Relaxed structures: amorphous W50Ir40Pt10

A learned potential made each cell by melting and quenching, and DFT then relaxed it at 0 K.

A cell of the glass, with its volume free (40 Ir, 10 Pt and 50 W atoms), relaxed in r2SCAN:
100
Lattice="11.6089 0 0 0 11.6089 0 0 0 11.6089" pbc="T T T"
W 5.949 7.872 0.097
W 7.527 5.733 0.276
Ir 10.728 3.681 0.473
W 1.789 9.727 0.495
W 10.996 0.839 0.596
W 6.415 0.674 0.91
W 10.308 6.328 1.095
Ir 8.793 10.437 1.152
W 11.074 8.937 1.404
W 1.942 1.252 1.504
Pt 1.699 4.037 1.554
Pt 3.842 5.825 1.568
W 1.36 6.898 1.593
Ir 3.785 8.601 1.605
Ir 8.809 1.58 1.699
W 8.286 7.967 1.9
Ir 6.217 9.8 1.874
Ir 3.999 11.414 1.871
W 4.427 2.619 2.034
Ir 8.779 4.266 2.157
Pt 6.177 4.56 2.261
Ir 11.496 2.279 2.681
Ir 6.003 7.088 2.705
Ir 0.205 11.068 2.678
W 11.176 4.884 3.195
Ir 6.726 2.22 3.307
W 1.631 8.883 3.479
W 7.507 11.418 3.499
W 9.503 9.582 3.641
Ir 11.083 7.437 3.702
Ir 2.154 5.355 3.769
Pt 2.327 2.66 3.894
W 9.95 0.689 4.028
W 4.516 9.916 3.955
Ir 8.441 6.64 4.069
W 3.719 7.398 4.08
Ir 2.348 11.407 4.058
W 4.643 1.232 4.398
W 4.608 4.028 4.372
W 7.772 4.226 4.571
W 6.924 8.664 4.651
Ir 10.162 3.104 4.83
Ir 5.929 6.199 5.302
Ir 11.569 10.383 5.311
W 0.877 1.356 5.622
Ir 10.382 5.694 5.654
W 1.063 6.981 5.681
W 7.83 1.677 5.779
Ir 6.099 10.925 5.764
W 0.925 4.237 5.944
Ir 8.757 10.664 5.917
W 9.774 8.262 6.014
W 2.449 9.43 6.119
Ir 3.347 5.684 6.157
Ir 3.529 0.068 6.429
W 3.499 2.933 6.547
Ir 4.784 8.31 6.507
Pt 6.163 3.863 6.606
W 10.207 1.086 6.864
W 7.964 6.285 6.87
Ir 8.942 3.925 7.059
Pt 5.659 1.465 7.29
W 7.279 8.851 7.465
Ir 0.398 8.736 7.582
W 1.011 11.344 7.787
Ir 1.138 2.506 7.922
W 5.168 6.02 7.918
Pt 0.162 5.969 8.098
W 2.551 7.294 8.19
W 7.564 11.355 8.178
Pt 10.033 10.373 8.343
Ir 5 10.656 8.374
Pt 9.726 7.693 8.555
Ir 8.413 2.079 8.702
W 3.256 1.044 8.779
W 2.534 4.714 8.84
Ir 4.785 3.352 9.028
W 10.709 3.709 8.966
W 7.266 4.453 9.166
Ir 4.881 8.225 9.267
Ir 7.332 7.07 9.421
Ir 2.576 9.635 9.362
W 10.839 1.14 9.525
W 6.093 1.08 9.979
W 0.344 7.918 10.243
Ir 9.621 5.652 10.318
W 6.963 9.92 10.423
Ir 5.115 5.729 10.479
Pt 1.543 0.15 10.559
Ir 1.178 2.771 10.669
Ir 8.605 0.451 10.776
Ir 10.778 10.303 10.843
W 0.715 5.415 10.884
W 2.877 7.223 10.875
W 9.038 8.289 11.034
W 8.49 3.057 11.125
W 4.461 10.358 11.069
W 3.341 4.099 11.21
Ir 3.819 1.568 11.257
Ir 6.004 3.372 11.461

A cell of the glass, with its volume free (40 Ir, 10 Pt and 50 W atoms), relaxed in r2SCAN:
100
Lattice="11.6273 0 0 0 11.6273 0 0 0 11.6273" pbc="T T T"
W 7.887 3.763 0.113
Pt 5.939 9.928 0.112
Ir 1.665 0.409 0.19
Ir 10.624 4.398 0.496
W 1.691 6.346 0.461
W 0.247 9.784 0.473
W 6.238 5.718 0.632
Ir 1.554 3.723 0.713
Pt 10.766 7.298 0.939
Ir 3.869 4.986 1.013
Ir 10.8 0.472 1.071
W 3.679 2.105 1.148
Ir 7.722 8.049 1.109
W 3.968 11.058 1.33
Ir 2.514 8.805 1.521
W 5.985 3.271 1.943
Ir 8.112 1.505 1.961
Ir 9.834 9.54 2.024
W 5.093 7.989 2.193
W 8.37 5.541 2.29
W 7.443 10.488 2.273
W 0.887 1.837 2.423
W 9.956 3.26 2.62
Pt 0.332 5.49 2.585
Ir 5.584 0.805 2.763
W 0.978 10.859 2.909
Ir 2.914 6.619 3.029
W 3.02 3.778 3.141
W 0.64 8.2 3.143
W 5.396 5.371 3.52
Ir 9.883 7.349 3.537
W 10.084 0.242 3.584
Ir 3.031 0.996 3.638
Pt 7.199 7.507 3.716
W 3.659 9.917 3.695
Ir 7.593 3.461 4.023
Ir 0.581 3.559 4.298
Ir 6.101 9.988 4.306
W 7.626 0.796 4.545
W 8.963 9.661 4.517
W 5.057 2.935 4.689
Ir 9.684 4.972 4.701
W 4.818 7.475 5.061
Pt 0.332 6.282 5.203
Ir 2.26 8.255 5.221
Ir 11.509 9.827 5.228
W 0.365 0.985 5.265
Ir 9.701 2.418 5.318
W 2.698 5.264 5.299
Ir 4.933 0.479 5.648
W 7.263 5.619 5.736
Ir 2.393 10.992 5.691
W 2.741 2.423 5.954
Ir 9.713 7.534 6.101
W 7.316 8.422 6.248
Ir 9.717 11.57 6.336
Ir 6.951 2.382 6.512
Ir 7.132 10.934 6.603
W 11.605 3.683 6.722
W 4.992 4.718 6.699
W 4.695 9.619 6.71
Ir 8.838 4.148 7.245
W 0.556 8.086 7.227
Ir 3.267 6.886 7.276
Ir 0.441 11.178 7.574
Ir 10.997 5.866 7.734
W 2.574 4.37 7.818
W 5.746 7.149 7.774
W 9.946 9.504 7.772
W 3.128 0.509 7.919
Ir 2.531 9.532 8.045
W 10.13 1.832 8.077
Ir 1.087 2.053 8.282
Ir 4.794 2.736 8.344
W 5.673 0.265 8.418
W 8.637 6.82 8.4
Ir 7.398 9.28 8.742
W 8.386 0.092 8.909
W 7.432 2.508 9.111
W 6.884 5.062 9.271
Pt 4.827 9.286 9.336
W 9.751 4.216 9.627
Pt 4.287 5.551 9.551
Pt 2.098 7.255 9.613
Ir 0.313 9.213 9.592
Pt 0.887 4.65 9.818
W 11.135 6.896 10.018
Ir 10.793 11.485 9.97
W 2.835 2.639 10.188
W 6.547 7.551 10.442
W 9.304 8.722 10.408
Ir 4.076 0.382 10.501
W 0.079 2.29 10.698
W 2.651 9.804 10.699
Ir 5.376 3.374 10.844
W 9.224 1.753 11.056
Ir 8.793 6.178 11.122
Ir 4.136 7.565 11.445
W 6.45 1.07 11.557
Pt 8.562 10.933 11.599

A cell of the glass, with its volume free (40 Ir, 10 Pt and 50 W atoms), relaxed in r2SCAN:
100
Lattice="11.6204 0 0 0 11.6204 0 0 0 11.6204" pbc="T T T"
Ir 1.812 7.078 0.138
Ir 4.43 7.802 0.198
Ir 10.789 6.444 0.317
Ir 3.061 3.58 0.385
Pt 5.623 4.811 0.709
Pt 9.307 1.549 0.794
Ir 9.295 10.386 0.79
Ir 0.209 0.084 1.099
W 8.328 5.297 1.056
W 10.79 3.722 1.248
W 2.972 0.748 1.328
W 1.923 9.711 1.299
Ir 5.775 9.936 1.51
W 7.177 2.785 1.67
Ir 6.687 7.31 1.664
W 9.3 7.97 1.939
W 1.412 5.262 2.047
Ir 5.508 0.876 2.17
Ir 0.397 7.821 2.278
W 1.448 2.423 2.476
W 3.244 7.575 2.47
W 4.267 3.441 2.647
W 10.841 10.128 2.947
Ir 10.369 5.816 2.957
Ir 3.68 10.245 3.05
W 7.78 9.684 3.052
Ir 8.235 0.574 3.172
W 10.627 1.313 3.191
Ir 8.812 3.715 3.314
W 6.354 5.169 3.362
Ir 1.396 11.574 3.528
W 5.517 8.281 3.88
W 11.467 3.705 4
Ir 3.964 5.763 4.036
W 3.75 1.423 4.134
Ir 8.098 7.048 4.093
Ir 1.579 9.012 4.244
W 6.486 2.231 4.353
W 1.057 6.31 4.451
Pt 5.75 10.983 4.511
W 2.459 3.752 4.63
W 10.511 8.058 4.719
Ir 9.708 10.675 5.087
W 3.358 7.91 5.522
W 0.653 1.345 5.55
W 9.5 2.354 5.557
Ir 7.672 4.523 5.617
Ir 10.416 5.404 5.672
W 7.563 9.148 5.684
W 3.092 11.063 5.696
Ir 7.756 0.499 5.851
W 4.959 3.95 5.892
Ir 6.063 6.7 5.884
W 0.376 10.227 6.126
Ir 0.625 3.759 6.519
Ir 2.641 5.67 6.45
W 5.244 0.943 6.571
Ir 5.132 9.352 6.634
W 8.746 6.777 6.84
W 2.975 2.167 6.958
W 0.231 7.512 7.011
W 7.197 2.571 7.331
W 10.31 0.602 7.376
Ir 9.641 9.178 7.354
Pt 2.428 9.119 7.606
W 9.597 3.639 7.779
Ir 1.587 0.16 7.88
Ir 4.735 5.976 8.07
Pt 7.197 10.686 8.052
W 6.894 7.936 8.193
Ir 7.323 5.109 8.363
Ir 11.464 5.29 8.486
W 5.007 3.516 8.552
Pt 2.404 4.222 8.649
W 4.07 11.01 8.553
W 0.391 2.314 8.681
W 2.022 6.93 9.002
Pt 0.131 9.866 8.958
Ir 4.533 8.39 9.128
Ir 5.841 1.153 9.237
Pt 8.463 1.259 9.276
Ir 10.561 7.551 9.413
Ir 3.178 1.826 9.682
W 9.001 10.014 9.732
W 9.228 5.371 10.037
Pt 10.699 0.302 10.344
Ir 10.211 3.007 10.423
W 6.426 6.446 10.435
Ir 2.52 9.211 10.451
W 1.695 11.502 10.503
W 7.385 3.38 10.573
W 3.649 5.624 10.64
W 6.387 9.336 10.715
W 0.8 4.786 10.808
Ir 8.494 7.84 11.111
Ir 4.443 11.312 11.11
Ir 1.018 2.249 11.387
Pt 7.128 0.123 11.514
W 5.174 2.24 11.511
W 11.295 9.088 11.476
